Relaxed structures: C2/m Lu2Si2O7(010) on I4/mmm Ca4As2O(103)

3 cells of Lu2Si2O7(010) on 2 of Ca4As2O(103), with [001] along [010]; the film is strained by +4.5% and −3.8% in the plane and +0.0% along its normal. The learned potential PET-MAD placed the film on the substrate, for up to three pairs of terminations. DFT then relaxed up to 6 Å on each side of the interface, with the rest of the substrate held and the rest of the film rigid, and the same atoms of each slab alone.

The interface (28 As, 56 Ca, 30 Lu, 119 O and 30 Si atoms), relaxed in r2SCAN+rVV10:
263
Lattice="4.5304 0 0 0 20.5082 0 0 0 60.48" pbc="T T F"
As 4.526 7.262 7.332
As 2.261 17.516 7.332
Ca 2.264 8.968 8.055
Ca 4.529 19.222 8.055
Ca 2.262 5.791 8.464
Ca 4.527 16.045 8.464
Ca 4.527 2.237 9.122
Ca 2.261 12.491 9.122
As 2.261 0.611 9.794
As 4.527 10.865 9.794
Ca 0 7.796 10.153
O 2.264 7.855 10.211
Ca 2.265 18.05 10.153
O 4.529 18.109 10.211
As 4.529 4.637 10.562
As 2.264 14.891 10.562
Ca 2.267 9.671 11.843
Ca 0.002 19.925 11.843
Ca 2.265 6.297 11.887
Ca 0 16.552 11.887
Ca 2.266 2.797 11.966
Ca 0.001 13.052 11.966
As 0 7.833 13.274
As 2.265 18.087 13.274
Ca 0 4.758 13.577
O 2.265 4.758 13.577
O 0 15.012 13.577
Ca 2.265 15.012 13.577
As 0 1.682 13.88
As 2.265 11.936 13.88
Ca 0 10.038 15.226
Ca 2.265 20.293 15.226
Ca 2.265 3.256 15.274
Ca 2.265 6.728 15.321
Ca 0 13.51 15.274
Ca 0 16.982 15.321
As 0 4.831 16.667
As 2.265 15.085 16.667
Ca 0 1.755 16.97
O 2.265 1.755 16.97
O 0 12.009 16.97
Ca 2.265 12.009 16.97
As 2.265 8.934 17.273
As 0 19.188 17.273
Ca 0 7.036 18.618
Ca 2.265 17.29 18.618
Ca 2.265 0.254 18.666
Ca 2.265 3.726 18.714
Ca 0 10.508 18.666
Ca 0 13.98 18.714
As 0 1.829 20.06
As 2.265 12.083 20.06
O 0 9.007 20.363
Ca 2.265 9.007 20.363
Ca 0 19.261 20.363
O 2.265 19.261 20.363
As 2.265 5.931 20.666
As 0 16.185 20.666
Ca 0 4.034 22.011
Ca 2.265 14.288 22.011
Ca 2.265 0.724 22.107
Ca 0 7.506 22.059
Ca 0 10.978 22.107
Ca 2.265 17.76 22.059
As 2.265 9.08 23.452
As 0 19.334 23.452
O 0 6.005 23.755
Ca 2.265 6.005 23.755
Ca 0 16.259 23.755
O 2.265 16.259 23.755
As 2.265 2.929 24.058
As 0 13.183 24.058
Ca 4.441 1.021 25.447
Ca 2.351 11.259 25.421
Ca 2.307 14.714 25.401
Ca 2.231 18.23 25.359
Ca 4.486 4.488 25.492
Ca 0.041 7.96 25.54
As 0.087 16.332 26.761
As 2.249 6.157 26.98
Ca 2.149 2.795 27.124
O 4.412 2.934 27.138
Ca 0.106 13.258 27.164
O 2.386 13.302 27.228
As 2.154 20.364 27.294
As 0.111 10.267 27.443
Ca 4.418 18.788 28.338
Ca 2.524 15.275 28.623
Ca 2.41 8.676 28.774
Ca 4.366 4.616 28.856
Ca 2.221 11.744 29.022
Ca 4.292 1.259 29.238
As 2.059 2.992 29.929
As 0.496 14.115 30.209
O 4.314 19.733 30.271
O 2.679 10.154 30.54
Ca 1.707 19.956 31.391
Ca 3.137 12.739 31.865
Lu 3.183 9.426 32.456
Lu 0.287 16.192 32.504
Lu 1.847 2.935 32.6
O 1.687 17.936 32.618
O 0.53 1.006 32.702
O 1.79 7.854 32.7
O 3.289 4.449 32.833
O 0.054 11.295 32.77
O 3.304 14.709 32.89
O 3.234 19.791 33.758
Si 4.09 0.73 33.972
O 1.808 12.926 34.029
Si 2.546 18.297 33.977
O 2.917 1.858 34.099
Si 1.009 7.609 34.092
O 2.194 10.387 34.072
Si 0.977 11.458 34.082
O 3.742 17.191 34.078
Si 4.098 4.689 34.185
O 4.35 8.726 34.157
Si 2.445 14.438 34.227
O 1.229 15.498 34.218
O 0.749 3.566 34.274
O 0.305 6.145 34.303
O 1.648 18.219 35.344
O 0.404 0.752 35.369
O 1.947 7.782 35.43
O 3.174 4.499 35.524
O 0.125 11.382 35.455
O 3.34 14.583 35.558
Lu 1.872 2.712 35.848
Lu 3.266 9.518 35.812
Lu 0.199 16.409 35.861
Lu 2.518 6.135 36.785
Lu 4.038 12.939 36.832
Lu 1.038 19.802 36.787
O 2.405 1.065 37.168
O 1.166 4.302 37.18
O 3.913 7.938 37.169
O 2.652 11.17 37.161
O 0.882 14.782 37.168
O 4.165 18.017 37.161
O 4.498 0.132 38.503
Si 3.317 1.228 38.505
O 4.044 2.705 38.508
Si 0.236 4.183 38.504
O 3.584 5.276 38.503
O 1.478 6.968 38.503
Si 0.297 8.064 38.505
O 1.024 9.541 38.508
Si 1.747 11.019 38.504
O 0.564 12.112 38.503
O 2.988 13.804 38.503
Si 1.807 14.9 38.505
O 2.534 16.377 38.508
Si 3.257 17.855 38.504
O 2.074 18.948 38.503
O 2.405 1.078 39.845
O 1.148 4.333 39.845
O 3.916 7.914 39.845
O 2.659 11.169 39.845
O 0.895 14.751 39.845
O 4.169 18.005 39.845
Lu 2.533 6.124 40.203
Lu 4.043 12.96 40.203
Lu 1.022 19.796 40.203
Lu 1.778 2.706 41.17
Lu 3.288 9.542 41.17
Lu 0.268 16.378 41.17
O 0.394 0.911 41.531
O 3.159 4.502 41.532
O 1.904 7.747 41.531
O 0.139 11.338 41.532
O 3.414 14.583 41.531
O 1.649 18.174 41.532
Si 4.012 0.765 42.871
O 2.829 1.857 42.869
O 0.723 3.55 42.869
Si 4.073 4.646 42.871
O 0.269 6.123 42.875
Si 0.992 7.601 42.871
O 4.339 8.694 42.869
O 2.233 10.386 42.869
Si 1.052 11.482 42.871
O 1.779 12.959 42.875
Si 2.502 14.437 42.871
O 1.319 15.53 42.869
O 3.743 17.223 42.869
Si 2.562 18.318 42.871
O 3.289 19.795 42.875
O 0.393 0.915 44.212
O 3.161 4.497 44.211
O 1.903 7.751 44.212
O 0.14 11.333 44.211
O 3.414 14.587 44.212
O 1.651 18.169 44.211
Lu 1.778 2.706 44.57
Lu 3.288 9.542 44.57
Lu 0.267 16.378 44.57
Lu 2.533 6.124 45.536
Lu 4.043 12.96 45.536
Lu 1.023 19.796 45.536
O 2.404 1.084 45.898
O 1.149 4.329 45.898
O 3.914 7.92 45.898
O 2.659 11.165 45.898
O 0.894 14.756 45.898
O 4.169 18.001 45.898
O 4.498 0.132 47.236
Si 3.317 1.228 47.238
O 4.044 2.705 47.241
Si 0.236 4.183 47.238
O 3.584 5.276 47.236
O 1.478 6.968 47.236
Si 0.297 8.064 47.238
O 1.024 9.541 47.241
Si 1.747 11.019 47.238
O 0.564 12.112 47.236
O 2.988 13.804 47.236
Si 1.807 14.9 47.238
O 2.534 16.377 47.241
Si 3.257 17.855 47.238
O 2.074 18.948 47.236
O 2.412 1.081 48.574
O 1.142 4.33 48.575
O 3.922 7.917 48.574
O 2.652 11.166 48.575
O 0.902 14.753 48.574
O 4.162 18.002 48.575
Lu 2.531 6.125 49.002
Lu 4.042 12.961 49.002
Lu 1.021 19.797 49.002
Lu 1.777 2.707 49.884
Lu 3.287 9.543 49.884
Lu 0.267 16.379 49.884
O 0.412 0.855 50.396
O 3.14 4.561 50.397
O 1.922 7.691 50.396
O 0.12 11.397 50.397
O 3.432 14.527 50.396
O 1.63 18.233 50.397
O 2.817 1.837 51.57
O 0.734 3.579 51.57
O 4.327 8.673 51.57
O 2.244 10.415 51.57
O 1.307 15.509 51.57
O 3.755 17.251 51.57
Si 4.034 0.746 51.762
Si 4.048 4.671 51.764
O 0.269 6.125 51.771
Si 1.014 7.582 51.762
Si 1.028 11.507 51.764
O 1.779 12.961 51.771
Si 2.524 14.418 51.762
Si 2.538 18.343 51.764
O 3.289 19.797 51.771
O 0.272 1.157 53.118
Lu 1.776 2.71 53.113
O 3.28 4.261 53.119
O 1.782 7.993 53.118
Lu 3.286 9.546 53.113
O 0.26 11.097 53.119
O 3.292 14.829 53.118
Lu 0.266 16.382 53.113
O 1.77 17.933 53.119

The slab of I4/mmm Ca4As2O(103) alone (28 As, 56 Ca and 14 O atoms), relaxed in r2SCAN+rVV10:
98
Lattice="4.5304 0 0 0 20.5082 0 0 0 38.4" pbc="T T F"
As 4.526 7.262 7.544
As 2.261 17.516 7.544
Ca 2.264 8.968 8.268
Ca 4.529 19.222 8.268
Ca 2.262 5.791 8.676
Ca 4.527 16.045 8.676
Ca 4.527 2.237 9.335
Ca 2.261 12.491 9.335
As 2.261 0.611 10.006
As 4.527 10.865 10.006
Ca 0 7.796 10.365
O 2.264 7.855 10.424
Ca 2.265 18.05 10.365
O 4.529 18.109 10.424
As 4.529 4.637 10.775
As 2.264 14.891 10.775
Ca 2.265 6.297 12.099
Ca 2.267 9.671 12.056
Ca 0 16.552 12.099
Ca 0.002 19.925 12.056
Ca 2.266 2.797 12.178
Ca 0.001 13.052 12.178
As 0 7.833 13.487
As 2.265 18.087 13.487
Ca 0 4.758 13.79
O 2.265 4.758 13.79
O 0 15.012 13.79
Ca 2.265 15.012 13.79
As 0 1.682 14.093
As 2.265 11.936 14.093
Ca 0 10.038 15.438
Ca 2.265 20.293 15.438
Ca 2.265 3.256 15.486
Ca 2.265 6.728 15.534
Ca 0 13.51 15.486
Ca 0 16.982 15.534
As 0 4.831 16.879
As 2.265 15.085 16.879
Ca 0 1.755 17.182
O 2.265 1.755 17.182
O 0 12.009 17.182
Ca 2.265 12.009 17.182
As 2.265 8.934 17.485
As 0 19.188 17.485
Ca 0 7.036 18.831
Ca 2.265 17.29 18.831
Ca 2.265 0.254 18.879
Ca 2.265 3.726 18.926
Ca 0 10.508 18.879
Ca 0 13.98 18.926
As 0 1.829 20.272
As 2.265 12.083 20.272
O 0 9.007 20.575
Ca 2.265 9.007 20.575
Ca 0 19.261 20.575
O 2.265 19.261 20.575
As 2.265 5.931 20.878
As 0 16.185 20.878
Ca 0 4.034 22.224
Ca 2.265 14.288 22.224
Ca 2.265 0.724 22.319
Ca 0 7.506 22.271
Ca 0 10.978 22.319
Ca 2.265 17.76 22.271
As 2.265 9.08 23.665
As 0 19.334 23.665
O 0 6.005 23.968
Ca 2.265 6.005 23.968
Ca 0 16.259 23.968
O 2.265 16.259 23.968
As 2.265 2.929 24.271
As 0 13.183 24.271
Ca 0 1.069 25.622
Ca 0 7.965 25.645
Ca 2.266 11.323 25.622
Ca 2.266 18.219 25.646
Ca 0 4.505 25.682
Ca 2.265 14.759 25.682
As 2.266 6.088 27.11
As 0 16.342 27.11
O 0.001 2.946 27.308
Ca 2.265 2.945 27.345
Ca 0 13.199 27.344
O 2.266 13.2 27.308
As 0 10.167 27.594
As 2.266 20.421 27.594
Ca 2.266 8.616 28.648
Ca 0.001 18.87 28.649
Ca 0.001 4.741 29.118
Ca 2.266 14.995 29.117
Ca 0 1.568 29.191
Ca 2.266 11.822 29.192
As 2.266 3.113 30.269
As 0.001 13.368 30.269
O 2.265 9.908 30.464
O 0.001 20.162 30.464
Ca 2.266 0.149 30.855
Ca 0.001 10.402 30.855

The strained slab of C2/m Lu2Si2O7(010) alone (30 Lu, 105 O and 30 Si atoms), relaxed in r2SCAN+rVV10:
165
Lattice="4.5304 0 0 0 20.5082 0 0 0 33.6" pbc="T T F"
O 0.319 1.133 6.614
Lu 1.806 2.673 6.61
O 3.292 4.214 6.614
O 1.829 7.968 6.614
Lu 3.315 9.509 6.61
O 0.272 11.05 6.614
O 3.339 14.805 6.614
Lu 0.295 16.346 6.61
O 1.782 17.886 6.614
O 0.295 6.092 7.924
O 1.805 12.928 7.923
O 3.315 19.764 7.923
Si 4.062 0.717 7.961
Si 4.079 4.63 7.962
Si 1.042 7.553 7.962
Si 1.059 11.466 7.962
Si 2.552 14.389 7.962
Si 2.569 18.303 7.962
O 2.838 1.805 8.14
O 0.772 3.541 8.14
O 4.348 8.642 8.14
O 2.282 10.377 8.14
O 1.328 15.478 8.14
O 3.792 17.213 8.14
O 0.439 0.829 9.324
O 3.171 4.518 9.324
O 1.949 7.665 9.324
O 0.151 11.354 9.324
O 3.459 14.501 9.324
O 1.661 18.19 9.324
Lu 1.805 2.673 9.815
Lu 3.315 9.509 9.815
Lu 0.295 16.345 9.815
Lu 2.56 6.091 10.708
Lu 4.07 12.927 10.708
Lu 1.05 19.763 10.708
O 2.427 1.048 11.104
O 1.183 4.298 11.103
O 3.938 7.884 11.104
O 2.693 11.135 11.103
O 0.917 14.72 11.104
O 4.203 17.971 11.103
O 4.526 0.1 12.432
Si 3.346 1.196 12.435
O 4.072 2.672 12.438
Si 0.265 4.15 12.434
O 3.612 5.243 12.433
O 1.506 6.936 12.432
Si 0.326 8.032 12.435
O 1.052 9.508 12.438
Si 1.775 10.986 12.434
O 0.592 12.079 12.433
O 3.016 13.772 12.432
Si 1.836 14.868 12.435
O 2.562 16.345 12.438
Si 3.285 17.823 12.434
O 2.102 18.915 12.433
O 2.434 1.046 13.774
O 1.177 4.3 13.775
O 3.944 7.882 13.774
O 2.687 11.136 13.775
O 0.924 14.718 13.774
O 4.197 17.973 13.775
Lu 2.561 6.091 14.133
Lu 4.071 12.927 14.133
Lu 1.051 19.763 14.133
Lu 1.806 2.673 15.1
Lu 3.316 9.51 15.1
Lu 0.296 16.346 15.1
O 0.422 0.878 15.461
O 3.187 4.47 15.462
O 1.932 7.714 15.461
O 0.167 11.306 15.462
O 3.442 14.55 15.461
O 1.677 18.142 15.462
Si 4.04 0.732 16.801
O 2.857 1.825 16.799
O 0.751 3.518 16.799
Si 4.101 4.614 16.801
O 0.297 6.09 16.805
Si 1.02 7.568 16.801
O 4.367 8.661 16.799
O 2.261 10.354 16.799
Si 1.081 11.45 16.801
O 1.807 12.927 16.805
Si 2.53 14.404 16.801
O 1.347 15.497 16.799
O 3.771 17.19 16.799
Si 2.591 18.286 16.801
O 3.317 19.763 16.805
O 0.422 0.882 18.142
O 3.189 4.464 18.141
O 1.932 7.718 18.142
O 0.169 11.3 18.141
O 3.442 14.555 18.142
O 1.679 18.136 18.141
Lu 1.806 2.673 18.5
Lu 3.316 9.509 18.5
Lu 0.296 16.345 18.5
Lu 2.561 6.091 19.466
Lu 4.071 12.928 19.466
Lu 1.051 19.764 19.466
O 2.432 1.052 19.828
O 1.177 4.296 19.827
O 3.942 7.888 19.828
O 2.687 11.132 19.827
O 0.922 14.724 19.828
O 4.197 17.968 19.827
O 4.526 0.1 21.166
Si 3.346 1.196 21.168
O 4.072 2.672 21.171
Si 0.265 4.15 21.168
O 3.612 5.243 21.166
O 1.506 6.936 21.166
Si 0.326 8.032 21.168
O 1.052 9.508 21.171
Si 1.775 10.986 21.168
O 0.592 12.079 21.166
O 3.016 13.772 21.166
Si 1.836 14.868 21.168
O 2.562 16.345 21.171
Si 3.285 17.823 21.168
O 2.102 18.915 21.166
O 2.44 1.048 22.504
O 1.17 4.298 22.505
O 3.95 7.885 22.504
O 2.68 11.134 22.505
O 0.93 14.721 22.504
O 4.19 17.97 22.505
Lu 2.56 6.092 22.931
Lu 4.07 12.928 22.931
Lu 1.05 19.764 22.931
Lu 1.805 2.674 23.814
Lu 3.316 9.51 23.814
Lu 0.295 16.346 23.814
O 0.44 0.822 24.326
O 3.169 4.529 24.327
O 1.95 7.658 24.326
O 0.148 11.365 24.327
O 3.46 14.494 24.326
O 1.658 18.201 24.327
O 2.845 1.804 25.5
O 0.763 3.546 25.5
O 4.355 8.64 25.5
O 2.273 10.382 25.5
O 1.335 15.476 25.5
O 3.783 17.218 25.5
Si 4.062 0.713 25.692
Si 4.076 4.638 25.694
O 0.297 6.092 25.7
Si 1.042 7.549 25.692
Si 1.056 11.475 25.694
O 1.807 12.928 25.7
Si 2.552 14.385 25.692
Si 2.566 18.311 25.694
O 3.317 19.765 25.7
O 0.301 1.124 27.047
Lu 1.804 2.677 27.042
O 3.308 4.228 27.049
O 1.811 7.96 27.047
Lu 3.314 9.514 27.042
O 0.288 11.064 27.049
O 3.321 14.796 27.047
Lu 0.294 16.35 27.042
O 1.798 17.901 27.049
